Relaxed point defects in Sr2PbO4 (Pbam)

Each is one defect in a periodic cell, named by the atoms that it adds and removes. Nearby atoms may have rearranged, and its site needn't be the most stable one. Unless it was free, the lattice is the bulk crystal's, which may come from another functional.

One O vacancy (O47Pb12Sr24, charge +2), loosely relaxed in r2SCAN:
83
Lattice="6.1689 -10.1289 0 6.1689 10.1289 0 6.1689 0 10.5393" pbc="T T T"
O 5.394 -8.209 0.039
O 10.1 -3.097 0.003
O 6.973 -1.952 0.015
Pb 6.167 0.008 0.017
O 2.243 3.077 0.046
O 7.029 8.259 0.047
Sr 6.593 -6.759 1.754
O 4.469 -5.567 1.754
O 7.888 -4.523 1.756
Sr 5.736 -3.232 1.755
Sr 2.692 -1.972 1.754
Sr 8.796 -1.835 1.755
O 11.057 -0.5 1.757
O 4.701 -0.449 1.756
O 7.561 0.509 1.754
Sr 9.711 1.835 1.756
Sr 3.691 1.985 1.754
Sr 6.689 3.271 1.754
O 4.477 4.53 1.755
O 7.886 5.615 1.756
Sr 5.714 6.893 1.754
O 8.411 -7.053 3.463
Pb 9.258 -5.066 3.518
O 10.1 -3.098 3.506
O 6.973 -1.952 3.495
O 13.198 -1.868 3.463
Pb 6.169 0.008 3.494
O 11.563 1.922 3.47
O 5.383 1.981 3.515
O 8.453 3.106 3.511
Pb 9.269 5.054 3.529
O 10.088 7.008 3.525
Pb 12.176 -0.063 3.705
O 7.868 -4.559 5.244
O 4.769 -0.501 5.238
O 7.565 0.513 5.246
Sr 9.708 -8.292 5.257
O 10.63 -5.594 5.252
Sr 5.709 -3.252 5.265
Sr 11.878 -3.269 5.282
Sr 8.759 -1.871 5.266
O 10.871 -0.531 5.325
O 13.679 0.51 5.264
Sr 9.691 1.856 5.291
Sr 6.623 3.241 5.268
Sr 12.801 3.22 5.27
O 10.646 4.526 5.271
O 7.868 5.586 5.263
Sr 8.809 8.298 5.287
Pb 6.174 0.006 6.936
O 8.427 -7.025 7.014
Pb 9.252 -5.075 7.022
O 10.077 -3.128 7.019
O 6.965 -1.949 7.036
O 13.134 -1.946 7.013
O 5.345 1.943 7.022
O 11.514 1.946 7.028
O 8.427 3.104 7.035
Pb 9.253 5.053 7.025
O 10.078 7.001 7.031
Pb 12.34 0.01 7.105
O 17.045 -0.528 8.723
Sr 12.801 -6.906 8.778
O 10.645 -5.602 8.778
O 14.038 -4.559 8.804
Sr 11.879 -3.252 8.783
Sr 14.93 -1.871 8.783
Sr 8.809 -1.831 8.762
O 10.94 -0.502 8.808
O 7.506 0.509 8.785
O 13.731 0.511 8.801
Sr 9.707 1.834 8.791
Sr 15.857 1.857 8.758
Sr 12.793 3.242 8.782
O 10.629 4.535 8.798
O 14.037 5.586 8.785
Sr 11.88 6.857 8.768
Pb 18.347 -0.065 10.352
Pb 9.266 -5.076 10.52
O 10.088 -3.123 10.523
O 11.552 1.981 10.532
O 14.622 3.104 10.538
Pb 9.258 5.064 10.532

One O vacancy (O47Pb12Sr24, charge +1, atomic moments summing to 0.7 μB), loosely relaxed in r2SCAN:
83
Lattice="6.1689 -10.1289 0 6.1689 10.1289 0 6.1689 0 10.5393" pbc="T T T"
O 5.361 -8.149 0.022
O 10.091 -3.104 0.001
O 6.973 -1.955 0.009
Pb 6.163 0.007 0.013
O 2.243 3.074 0.041
O 7.037 8.193 0.025
Sr 6.583 -6.781 1.755
O 4.467 -5.556 1.754
O 7.878 -4.532 1.755
Sr 5.729 -3.228 1.755
Sr 2.668 -1.967 1.755
Sr 8.787 -1.843 1.755
O 4.704 -0.457 1.756
O 10.979 -0.518 1.758
O 7.548 0.509 1.755
Sr 9.715 1.827 1.755
Sr 3.67 1.967 1.754
Sr 6.685 3.266 1.754
O 4.473 4.524 1.755
O 7.884 5.604 1.756
Sr 5.711 6.905 1.755
O 8.412 -7.056 3.468
Pb 9.253 -5.071 3.517
O 10.09 -3.105 3.509
O 6.974 -1.956 3.501
Pb 6.164 0.006 3.5
O 5.375 1.982 3.513
O 11.53 1.978 3.489
O 8.444 3.105 3.513
Pb 9.267 5.055 3.528
O 10.092 7.009 3.524
O 7.037 8.192 3.485
Pb 12.227 -0.042 3.643
O 7.865 -4.559 5.249
O 4.773 -0.502 5.245
O 7.562 0.513 5.243
Sr 9.709 -8.293 5.263
O 10.633 -5.592 5.255
Sr 11.884 -3.257 5.276
Sr 5.708 -3.247 5.268
Sr 8.775 -1.854 5.263
O 10.908 -0.521 5.302
O 13.699 0.515 5.297
Sr 9.699 1.849 5.285
Sr 6.625 3.237 5.269
Sr 12.8 3.217 5.271
O 10.645 4.534 5.276
O 7.869 5.58 5.269
Sr 8.803 8.3 5.283
O 8.43 -7.027 7.018
Pb 9.252 -5.073 7.02
O 10.078 -3.12 7.016
O 6.976 -1.959 7.024
O 13.145 -1.958 7.024
Pb 6.178 0.006 6.958
O 5.343 1.953 7.016
O 11.512 1.954 7.033
O 8.429 3.103 7.031
Pb 9.254 5.056 7.029
O 10.078 7.009 7.032
Pb 12.346 0.008 7.088
O 17.077 -0.521 8.742
Sr 12.799 -6.912 8.777
O 10.644 -5.594 8.773
O 14.034 -4.56 8.8
Sr 11.879 -3.247 8.78
Sr 14.946 -1.855 8.786
Sr 8.803 -1.829 8.764
O 10.944 -0.502 8.803
O 7.529 0.514 8.751
O 13.729 0.511 8.805
Sr 9.709 1.835 8.785
Sr 15.868 1.849 8.765
Sr 12.795 3.238 8.78
O 10.634 4.538 8.796
O 14.037 5.581 8.78
Sr 11.883 6.872 8.772
Pb 18.392 -0.042 10.407
Pb 9.264 -5.075 10.521
O 10.092 -3.121 10.524
O 11.544 1.982 10.535
O 14.613 3.104 10.536
Pb 9.254 5.059 10.532

One Sr vacancy (O48Pb12Sr23, charge -2), loosely relaxed in r2SCAN:
83
Lattice="6.1689 -10.1289 0 6.1689 10.1289 0 6.1689 0 10.5393" pbc="T T T"
Pb 9.258 -5.039 0.022
O 6.966 -1.96 0.012
Pb 6.15 0.002 0.019
Pb 6.187 10.108 0.015
O 8.022 -4.354 1.755
Sr 5.76 -3.399 1.755
Sr 2.655 -1.862 1.753
Sr 8.798 -1.795 1.753
O 4.764 -0.497 1.753
O 10.971 -0.533 1.755
O 1.434 0.343 1.754
O 7.562 0.54 1.757
Sr 3.344 1.923 1.754
Sr 9.948 2.027 1.752
Sr 6.629 3.168 1.754
O 4.517 4.569 1.754
O 10.519 4.574 1.753
O 7.82 5.583 1.753
Sr 5.705 6.897 1.754
Pb 9.26 -5.039 3.487
O 10.097 -3.082 3.531
O 6.967 -1.959 3.497
O 13.163 -1.985 3.527
Pb 6.147 0.001 3.491
Pb 12.357 -0.022 3.494
O 5.33 1.952 3.522
O 8.413 3.111 3.542
Pb 9.226 5.073 3.514
O 10.085 7.023 3.516
O 8.549 -6.99 3.603
O 11.453 1.842 3.629
Sr 12.786 3.248 5.086
Sr 9.721 -8.301 5.282
O 10.674 -5.532 5.299
O 7.865 -4.501 5.259
Sr 5.7 -3.223 5.266
Sr 11.873 -3.216 5.282
Sr 8.783 -1.845 5.261
O 10.953 -0.571 5.31
O 4.776 -0.523 5.275
O 7.544 0.499 5.28
O 13.758 0.491 5.263
Sr 9.678 1.81 5.288
Sr 6.612 3.247 5.304
O 10.625 4.563 5.273
O 7.854 5.59 5.277
Sr 8.79 8.297 5.267
O 8.402 -7.007 6.99
Pb 9.248 -5.063 7.005
O 10.059 -3.097 7.035
O 6.995 -1.958 7.015
O 13.165 -1.959 7.032
Pb 6.168 0.004 7.04
Pb 12.339 0.001 7.005
O 11.526 1.965 6.993
Pb 9.245 5.062 7.041
O 10.058 7.029 7.013
O 5.357 1.967 7.054
O 8.401 3.119 7.058
Sr 12.78 3.247 8.744
O 10.672 4.597 8.748
O 10.953 9.559 8.736
O 10.624 -5.566 8.774
O 14.035 -4.503 8.789
Sr 11.87 -3.224 8.78
Sr 8.792 -1.832 8.78
Sr 14.952 -1.846 8.787
O 10.948 -0.522 8.772
O 7.587 0.489 8.783
O 13.713 0.499 8.767
Sr 9.72 1.827 8.766
Sr 15.849 1.811 8.761
O 14.023 5.59 8.767
Sr 11.873 6.912 8.765
Sr 12.785 -6.882 8.962
O 11.454 -8.287 10.419
O 8.549 3.138 10.444
O 10.087 -3.106 10.531
O 16.266 -3.083 10.516
O 11.499 1.952 10.525
O 14.582 3.112 10.504
Pb 15.395 5.074 10.532
O 13.162 8.144 10.519

One Sr vacancy (O48Pb12Sr23, charge -1, atomic moments summing to 0.8 μB), loosely relaxed in r2SCAN:
83
Lattice="6.1689 -10.1289 0 6.1689 10.1289 0 6.1689 0 10.5393" pbc="T T T"
Pb 9.264 -5.038 0.038
O 6.97 -1.951 0.009
Pb 0.018 -0.006 0.022
Pb 6.149 0.007 0.014
O 8.002 -4.359 1.754
Sr 5.773 -3.316 1.754
Sr 2.665 -1.874 1.755
Sr 8.808 -1.796 1.754
O 4.773 -0.519 1.753
O 10.967 -0.55 1.753
O 1.436 0.33 1.755
O 7.576 0.548 1.753
Sr 3.342 1.911 1.754
Sr 9.865 1.921 1.754
Sr 6.627 3.164 1.753
O 4.547 4.589 1.754
O 10.479 4.575 1.754
O 7.973 5.555 1.754
Sr 5.728 6.903 1.754
Pb 9.263 -5.039 3.471
O 10.098 -3.086 3.517
O 6.972 -1.952 3.499
O 13.171 -1.986 3.523
Pb 6.149 0.004 3.493
Pb 12.354 -0.005 3.488
O 5.336 1.952 3.516
O 10.094 6.978 3.521
O 8.56 -6.987 3.6
O 11.43 1.86 3.597
O 8.419 3.13 3.552
Pb 9.181 5.084 3.677
Sr 12.788 3.231 5.078
O 7.86 -4.502 5.241
Sr 9.723 -8.312 5.28
O 10.683 -5.532 5.291
Sr 5.712 -3.217 5.288
Sr 11.862 -3.197 5.28
Sr 8.787 -1.832 5.259
O 10.951 -0.562 5.309
O 4.779 -0.528 5.265
O 7.541 0.506 5.282
O 13.751 0.497 5.252
Sr 9.687 1.795 5.3
Sr 6.602 3.23 5.329
O 10.622 4.558 5.299
O 7.823 5.596 5.329
Sr 8.79 8.313 5.276
Pb 9.247 -5.067 6.942
O 8.408 -7.008 6.983
O 10.049 -3.104 7.031
O 6.999 -1.949 7.019
O 13.169 -1.948 7.03
Pb 6.165 0.009 7.042
Pb 12.333 0.007 7.004
O 11.521 1.966 6.99
O 10.05 7.026 7.016
O 5.352 1.966 7.057
O 8.41 3.122 7.065
Pb 9.247 5.062 7.105
O 10.622 -5.572 8.749
Sr 15.856 1.795 8.749
Sr 12.771 3.231 8.72
O 13.991 5.595 8.72
O 10.952 9.568 8.74
O 14.029 -4.503 8.806
Sr 11.88 -3.217 8.759
Sr 8.791 -1.815 8.771
Sr 14.955 -1.831 8.789
O 10.947 -0.528 8.781
O 7.582 0.498 8.796
O 13.711 0.506 8.765
Sr 9.723 1.816 8.768
O 10.682 4.595 8.758
Sr 11.862 6.929 8.768
Sr 12.788 -6.898 8.968
Pb 9.182 -5.047 10.37
O 8.56 3.144 10.447
O 11.432 -8.268 10.451
O 10.093 -3.151 10.526
O 16.267 -3.085 10.529
O 11.504 1.953 10.531
O 14.588 3.129 10.495
O 13.173 8.142 10.523

One Pb vacancy (O48Pb11Sr24, charge -4), loosely relaxed in r2SCAN:
83
Lattice="6.1689 -10.1289 0 6.1689 10.1289 0 6.1689 0 10.5393" pbc="T T T"
Pb 6.168 0 -0.001
Pb 3.084 5.065 -0.001
Sr 6.609 -7.03 1.715
O 7.847 -4.581 1.737
Sr 2.533 -1.763 1.723
O 4.796 -0.517 1.718
O 7.542 0.515 1.717
Sr 9.804 1.763 1.722
O 4.489 4.58 1.737
Sr 5.727 7.029 1.714
O 4.481 -5.532 1.797
Sr 5.683 -3.247 1.758
Sr 8.772 -1.845 1.781
Sr 3.564 1.844 1.781
Sr 6.652 3.246 1.757
O 7.856 5.531 1.797
O 10.666 -0.53 2.303
O 1.672 0.528 2.303
O 8.465 -6.991 3.542
Pb 9.253 -5.065 3.512
O 10.04 -3.138 3.542
O 6.981 -1.99 3.495
Pb 6.169 -0.001 3.478
Pb 12.338 0.001 3.528
O 5.357 1.988 3.494
O 8.453 3.088 3.514
Pb 9.253 5.065 3.506
O 10.053 7.041 3.514
O 13.146 -2.015 3.581
O 11.528 2.014 3.581
O 4.794 -0.513 5.139
O 7.545 0.51 5.14
Sr 9.706 -8.346 5.27
O 10.66 -5.56 5.273
O 7.846 -4.569 5.273
Sr 5.707 -3.234 5.262
Sr 11.875 -3.231 5.274
Sr 8.801 -1.787 5.271
Sr 9.706 1.785 5.266
Sr 6.63 3.231 5.263
Sr 12.799 3.233 5.274
O 10.661 4.568 5.262
O 7.845 5.56 5.262
Sr 8.801 8.344 5.264
O 10.961 -0.511 5.394
O 13.712 0.511 5.397
O 8.454 -7.041 7.021
Pb 9.252 -5.064 7.03
O 10.053 -3.088 7.021
O 6.977 -2.013 6.955
O 13.149 -1.988 7.041
Pb 6.166 0.002 7.007
O 5.358 2.015 6.953
O 11.526 1.99 7.041
O 8.465 3.136 6.994
Pb 9.252 5.063 7.021
O 10.04 6.99 6.994
Pb 12.335 0 7.056
O 16.833 -0.528 8.231
O 7.839 0.528 8.233
O 10.65 -5.532 8.738
O 14.024 5.53 8.738
Sr 12.778 -7.033 8.82
O 14.017 -4.582 8.799
Sr 11.853 -3.247 8.777
Sr 8.702 -1.764 8.813
Sr 14.942 -1.845 8.755
O 10.965 -0.516 8.819
O 13.708 0.516 8.817
Sr 9.734 1.842 8.753
Sr 15.974 1.762 8.813
Sr 12.822 3.248 8.778
O 10.656 4.58 8.798
Sr 11.898 7.026 8.821
O 11.411 -7.926 10.538
Pb 9.252 -5.065 10.537
O 10.106 -3.127 10.537
O 16.202 -3.082 10.537
O 13.138 -1.975 10.537
O 11.535 1.974 10.537
O 8.473 3.082 10.536
O 14.57 3.126 10.538
O 13.264 7.926 10.537

One interstitial O atom (O49Pb12Sr24, charge -2), loosely relaxed in r2SCAN:
85
Lattice="6.1689 -10.1289 0 6.1689 10.1289 0 6.1689 0 10.5393" pbc="T T T"
O 5.349 -8.168 0.021
Pb 9.209 -5.052 0.02
O 3.844 -3.094 0.022
O 10.038 -3.106 0.021
O 6.86 -1.903 0.025
Pb 12.29 -0.014 0.021
O 8.892 0.075 0.016
O 5.429 1.896 0.018
O 2.264 3.103 0.021
O 8.348 3.138 0.019
Pb 9.212 5.075 0.019
O 6.953 8.163 0.019
Sr 8.783 -1.723 1.747
O 1.372 0.523 1.747
Sr 9.64 1.736 1.717
Sr 6.588 -6.888 1.766
O 4.441 -5.543 1.764
O 7.805 -4.552 1.763
Sr 5.658 -3.137 1.785
Sr 2.576 -1.837 1.794
O 11.03 -0.578 1.846
Sr 3.548 1.776 1.776
Sr 6.577 3.244 1.836
O 4.439 4.565 1.771
O 7.817 5.582 1.788
Sr 5.668 6.914 1.782
O 4.594 -0.523 2.049
O 7.388 0.664 2.1
O 8.397 -7.021 3.521
Pb 9.208 -5.06 3.52
O 10.039 -3.114 3.524
Pb 12.341 0.012 3.514
O 11.476 1.969 3.5
O 8.389 3.134 3.541
Pb 9.222 5.062 3.534
O 6.943 -1.951 3.563
O 13.144 -1.976 3.555
Pb 6.003 -0.007 3.608
O 5.238 2.023 3.623
O 10.029 7.006 3.564
O 10.875 -0.508 5.2
O 13.664 0.529 5.234
Sr 9.646 1.84 5.247
Sr 9.648 -8.292 5.339
O 10.608 -5.56 5.293
O 7.819 -4.556 5.275
Sr 5.679 -3.236 5.3
Sr 11.849 -3.235 5.282
Sr 8.748 -1.828 5.264
O 7.497 0.527 5.344
Sr 6.574 3.232 5.317
Sr 12.745 3.229 5.266
O 10.609 4.562 5.292
O 7.818 5.567 5.311
Sr 8.75 8.306 5.31
O 4.71 -0.51 5.398
O 8.393 -6.988 7.038
O 10.034 -3.11 7.023
O 6.984 -1.975 7.03
O 13.115 -1.951 7.017
Pb 12.179 -0.005 6.976
O 11.407 2.019 6.962
O 11.483 -8.157 7.084
Pb 9.224 -5.057 7.051
Pb 6.175 0.013 7.068
O 8.397 3.109 7.064
Pb 9.213 5.067 7.061
O 10.039 7.016 7.055
O 13.589 0.669 8.453
O 10.821 -0.517 8.6
Sr 12.754 3.252 8.739
O 11.034 9.551 8.737
Sr 12.759 -6.888 8.817
O 10.617 -5.538 8.816
O 13.978 -4.55 8.816
Sr 11.835 -3.142 8.801
Sr 8.76 -1.823 8.792
Sr 14.959 -1.73 8.832
O 7.551 0.522 8.832
Sr 9.722 1.785 8.808
O 10.612 4.561 8.811
O 13.985 5.584 8.793
Sr 11.843 6.918 8.799
Sr 15.82 1.742 8.86
Pb 12.874 0.209 10.533

One interstitial O atom (O49Pb12Sr24, charge -1, atomic moments summing to 0.9 μB), loosely relaxed in r2SCAN:
85
Lattice="6.1689 -10.1289 0 6.1689 10.1289 0 6.1689 0 10.5393" pbc="T T T"
O 5.346 -8.168 0.022
Pb 9.217 -5.048 0.019
O 3.856 -3.092 0.021
O 10.037 -3.097 0.024
O 6.885 -1.989 0.02
Pb 12.311 -0.002 0.029
O 5.392 1.948 0.016
O 2.253 3.113 0.02
O 8.37 3.169 0.02
Pb 9.212 5.093 0.018
O 6.971 8.176 0.022
O 8.66 0.167 0.129
Sr 9.672 1.812 1.747
Sr 6.596 -6.892 1.775
O 4.445 -5.551 1.775
O 7.824 -4.559 1.771
Sr 5.677 -3.217 1.781
Sr 2.612 -1.808 1.782
Sr 8.772 -1.763 1.758
O 11.012 -0.554 1.83
O 4.78 -0.496 1.781
O 1.393 0.525 1.761
Sr 3.543 1.829 1.768
Sr 6.599 3.243 1.802
O 4.442 4.554 1.776
O 7.828 5.603 1.791
Sr 5.677 6.92 1.782
O 7.487 0.61 2.007
O 8.406 -7.016 3.53
Pb 9.216 -5.055 3.528
O 10.038 -3.106 3.527
O 6.933 -1.955 3.549
O 13.149 -1.963 3.542
Pb 12.34 0.009 3.523
O 11.49 1.963 3.519
O 8.392 3.14 3.541
Pb 9.222 5.082 3.531
O 10.038 7.04 3.549
Pb 6.061 -0.009 3.584
O 5.281 1.976 3.571
O 13.681 0.524 5.243
Sr 9.658 -8.291 5.321
O 10.61 -5.567 5.292
O 7.823 -4.545 5.28
Sr 5.669 -3.232 5.305
Sr 11.845 -3.233 5.28
Sr 8.747 -1.833 5.27
O 4.716 -0.516 5.319
O 10.889 -0.514 5.254
O 7.499 0.52 5.321
Sr 9.656 1.84 5.256
Sr 6.58 3.233 5.303
Sr 12.75 3.236 5.279
O 10.608 4.573 5.291
O 7.827 5.582 5.3
Sr 8.741 8.297 5.319
O 8.396 -6.998 7.042
Pb 9.218 -5.054 7.049
O 10.031 -3.096 7.03
O 6.962 -1.952 7.042
O 13.098 -1.967 7.03
Pb 12.234 -0.002 6.992
O 11.422 1.989 6.991
O 8.391 3.112 7.048
O 11.47 -8.169 7.071
Pb 6.146 0.013 7.064
Pb 9.21 5.07 7.059
O 10.028 7.027 7.067
O 13.616 0.587 8.53
Sr 12.754 -6.893 8.808
O 10.61 -5.552 8.804
O 13.988 -4.558 8.813
Sr 11.842 -3.215 8.793
Sr 8.772 -1.816 8.8
Sr 14.919 -1.752 8.844
O 10.916 -0.499 8.791
O 17.141 -0.54 8.782
O 7.543 0.521 8.81
Sr 9.701 1.829 8.802
Sr 12.759 3.238 8.763
O 10.61 4.556 8.806
O 13.991 5.601 8.786
Sr 11.837 6.92 8.807
Sr 15.799 1.786 8.863
Pb 12.472 0.044 10.52

One interstitial Sr atom (O48Pb12Sr25, charge +2), loosely relaxed in r2SCAN:
85
Lattice="6.1689 -10.1289 0 6.1689 10.1289 0 6.1689 0 10.5393" pbc="T T T"
Sr 6.638 -6.89 1.746
O 4.494 -5.563 1.738
O 7.879 -4.547 1.74
Sr 5.733 -3.219 1.745
O 4.747 -0.495 1.731
O 1.465 0.5 1.731
Sr 8.808 -1.822 1.755
O 10.969 -0.523 1.76
O 7.575 0.536 1.764
Sr 9.735 1.834 1.755
Sr 6.688 3.25 1.754
O 4.485 4.563 1.77
O 7.886 5.578 1.773
Sr 5.683 6.889 1.755
Sr 2.551 -2.132 1.945
Sr 3.642 2.141 1.94
Pb 9.233 -5.001 3.546
O 10.085 -3.079 3.502
O 13.123 -1.955 3.547
O 6.995 -1.945 3.493
Pb 6.164 -0.002 3.533
Pb 12.379 0.02 3.528
O 5.414 1.97 3.543
O 11.547 1.961 3.491
O 8.459 3.093 3.502
Pb 9.312 5.017 3.547
O 8.412 -6.954 3.565
O 10.13 6.97 3.565
O 10.654 -5.596 5.238
Sr 8.82 -1.807 5.237
Sr 9.726 1.823 5.239
O 7.887 5.604 5.238
Sr 9.727 -8.31 5.298
O 7.886 -4.524 5.296
Sr 5.736 -3.24 5.273
Sr 11.906 -3.242 5.262
O 4.79 -0.495 5.269
O 10.962 -0.493 5.265
O 7.582 0.509 5.268
O 13.75 0.509 5.27
Sr 12.806 3.25 5.274
Sr 6.636 3.25 5.261
O 10.654 4.533 5.297
Sr 8.818 8.322 5.298
O 8.46 -7.037 7.034
Pb 9.311 -5.112 6.988
O 10.13 -3.16 6.97
O 6.955 -1.954 6.987
O 13.164 -1.946 7.042
Pb 6.205 0.02 7.007
Pb 12.334 -0.004 7.008
O 5.379 1.962 7.044
O 11.584 1.969 6.993
O 8.411 3.173 6.972
Pb 9.231 5.126 6.989
O 10.084 7.049 7.033
Sr 8.722 -2.132 8.59
Sr 9.813 2.14 8.596
Sr 12.806 -6.89 8.79
O 10.662 -5.563 8.798
O 14.047 -4.548 8.795
Sr 11.902 -3.219 8.79
Sr 14.977 -1.82 8.779
O 10.913 -0.494 8.801
O 17.138 -0.523 8.776
O 7.635 0.501 8.799
O 13.747 0.537 8.773
Sr 15.906 1.832 8.78
Sr 12.858 3.249 8.782
O 10.653 4.564 8.765
O 14.056 5.577 8.763
Sr 11.854 6.891 8.78
O 11.53 -8.178 10.538
Pb 9.288 -5.067 10.538
Pb 15.418 -5.048 10.538
O 16.263 -3.095 10.536
O 10.042 -3.045 10.538
O 13.187 -1.938 10.537
Sr 9.278 -0.008 10.537
Pb 12.48 0.048 10.537
Pb 18.413 -0.034 10.537
O 11.442 1.906 10.538
O 8.494 3.064 10.537
O 14.619 3.108 10.537
O 13.269 8.229 10.537

One interstitial Pb atom (O48Pb13Sr24, charge +4), loosely relaxed in r2SCAN:
85
Lattice="6.1689 -10.1289 0 6.1689 10.1289 0 6.1689 0 10.5393" pbc="T T T"
O 3.911 -3.101 0.002
O 6.998 -2.071 0.001
Pb 9.174 5.105 0.017
O 5.46 1.923 0.084
O 8.303 3.032 0.125
Pb 6.864 2.479 1.602
Sr 5.668 7.167 1.565
Sr 6.638 -6.907 1.739
O 7.857 -4.578 1.74
Sr 5.702 -3.309 1.744
Sr 8.786 -1.894 1.735
Sr 2.652 -1.817 1.745
O 10.972 -0.553 1.726
O 1.396 0.511 1.748
O 7.608 0.481 1.718
Sr 3.52 1.875 1.747
O 4.491 4.471 1.678
O 10.564 4.475 1.733
O 4.839 -0.485 1.76
Sr 9.886 1.748 1.758
O 7.827 5.634 1.769
O 5.537 2.07 3.306
O 8.164 3.103 3.281
Sr 6.067 4.842 3.366
O 8.409 -7.044 3.505
Pb 9.083 -5.054 3.513
O 10.176 -3.241 3.485
O 7.015 -2.042 3.489
O 13.146 -2.004 3.502
Pb 6.142 -0.127 3.544
Pb 12.377 -0.022 3.503
O 11.533 1.928 3.519
Pb 9.298 5.063 3.463
O 10.096 7.026 3.498
O 7.769 5.437 5.145
O 10.678 -5.662 5.233
Sr 5.697 -3.319 5.244
O 4.745 -0.45 5.18
O 7.513 0.483 5.208
Sr 9.75 1.75 5.247
O 10.547 4.432 5.168
Sr 8.803 8.297 5.241
Sr 9.69 -8.272 5.254
O 7.851 -4.583 5.286
Sr 8.777 -1.875 5.255
O 10.956 -0.551 5.275
O 13.736 0.509 5.26
Sr 12.78 3.197 5.267
Sr 11.839 -3.046 5.392
Sr 6.706 2.911 5.459
O 8.422 -7.06 7.032
Pb 9.27 -5.136 7.044
O 10.043 -3.184 7.042
O 6.954 -1.992 6.97
Pb 12.367 0.015 7.012
O 11.505 1.933 7.021
O 8.478 3.036 7.029
Pb 9.216 5.018 7.003
O 10.045 6.956 6.955
O 13.161 -1.936 7.066
Pb 6.122 -0.069 7.069
O 5.281 1.868 7.065
O 14.017 -4.617 8.734
Sr 8.798 -1.851 8.748
O 7.55 0.519 8.726
O 10.622 4.513 8.722
Sr 11.868 6.85 8.734
Sr 12.772 -6.925 8.801
Sr 11.875 -3.337 8.795
Sr 14.967 -1.881 8.758
O 17.113 -0.564 8.783
O 10.909 -0.506 8.791
O 13.672 0.481 8.836
Sr 9.7 1.815 8.78
Sr 15.838 1.772 8.808
Sr 12.755 3.26 8.764
O 14.014 5.516 8.818
O 10.552 -5.67 8.875
Pb 12.274 -0.19 10.438
O 11.522 -8.187 10.521
O 16.205 -3.148 10.487
Pb 6.22 0.02 10.492
O 8.431 3.08 10.524
Pb 9.275 5.017 10.487
O 13.208 8.206 10.456

One interstitial Pb atom (O48Pb13Sr24, charge +2), loosely relaxed in r2SCAN:
85
Lattice="6.1689 -10.1289 0 6.1689 10.1289 0 6.1689 0 10.5393" pbc="T T T"
O 5.643 -8.641 0
Pb 3.098 -5.05 -0.001
O 6.936 -1.967 -0.001
Pb 6.168 0.017 0
O 8.533 3.087 0
O 4.503 -5.586 1.732
O 7.901 -4.519 1.682
Sr 5.659 -3.235 1.733
O 7.577 0.52 1.724
Sr 6.703 3.232 1.73
O 4.466 4.585 1.677
O 7.878 5.569 1.742
Sr 6.625 -6.854 1.839
Sr 8.647 -1.916 1.812
Sr 2.63 -1.816 1.83
O 4.79 -0.484 1.756
Sr 9.727 1.855 1.82
Sr 5.755 6.806 1.843
Sr 3.703 1.978 1.858
O 10.724 -0.538 1.988
O 7.78 -9.532 2.3
O 8.437 -6.932 3.526
O 10.073 -3.115 3.512
O 6.941 -1.988 3.515
O 13.118 -1.96 3.535
Pb 6.183 0.012 3.453
O 5.413 2.007 3.524
O 8.463 3.121 3.511
Pb 9.266 5.07 3.51
O 10.059 7.026 3.504
Pb 9.247 -5.024 3.575
O 11.517 1.97 3.551
Pb 12.397 0.039 3.688
O 7.58 0.509 5.119
Sr 9.706 -8.302 5.246
Sr 5.707 -3.224 5.239
O 4.792 -0.494 5.215
Sr 6.627 3.273 5.233
O 7.865 5.609 5.239
O 10.654 -5.552 5.276
O 7.865 -4.52 5.297
Sr 11.877 -3.221 5.298
Sr 8.795 -1.811 5.26
O 10.96 -0.494 5.322
Sr 9.706 1.826 5.29
Sr 12.797 3.275 5.304
O 10.652 4.575 5.26
Sr 8.794 8.318 5.279
O 13.751 0.51 5.42
Pb 6.227 0.038 6.852
O 8.463 -7.007 7.026
Pb 9.267 -5.059 7.027
O 10.06 -3.103 7.034
O 6.948 -1.961 7.001
O 13.109 -1.989 7.022
O 5.347 1.97 6.986
O 11.583 2.008 7.014
O 8.436 3.197 7.011
Pb 9.247 5.107 6.963
O 10.073 7.014 7.025
Pb 12.352 0.01 7.083
O 7.779 0.596 8.238
O 16.89 -0.537 8.549
Sr 12.793 -6.855 8.698
Sr 14.815 -1.918 8.725
Sr 8.798 -1.815 8.707
Sr 15.895 1.856 8.718
Sr 9.872 1.978 8.68
Sr 11.924 6.803 8.692
O 10.671 -5.587 8.806
Sr 11.828 -3.234 8.803
O 10.959 -0.483 8.781
O 13.745 0.521 8.813
Sr 12.872 3.233 8.808
O 14.047 5.568 8.796
O 14.068 -4.52 8.853
O 10.635 4.584 8.86
Pb 15.422 -5.055 10.537
O 10.01 -3.067 10.538
O 16.387 -2.815 10.537
Pb 17.385 -0.701 10.538
Pb 7.75 0.671 10.538
O 11.558 1.995 10.538
O 8.346 3.023 10.538
O 13.046 8.391 10.537
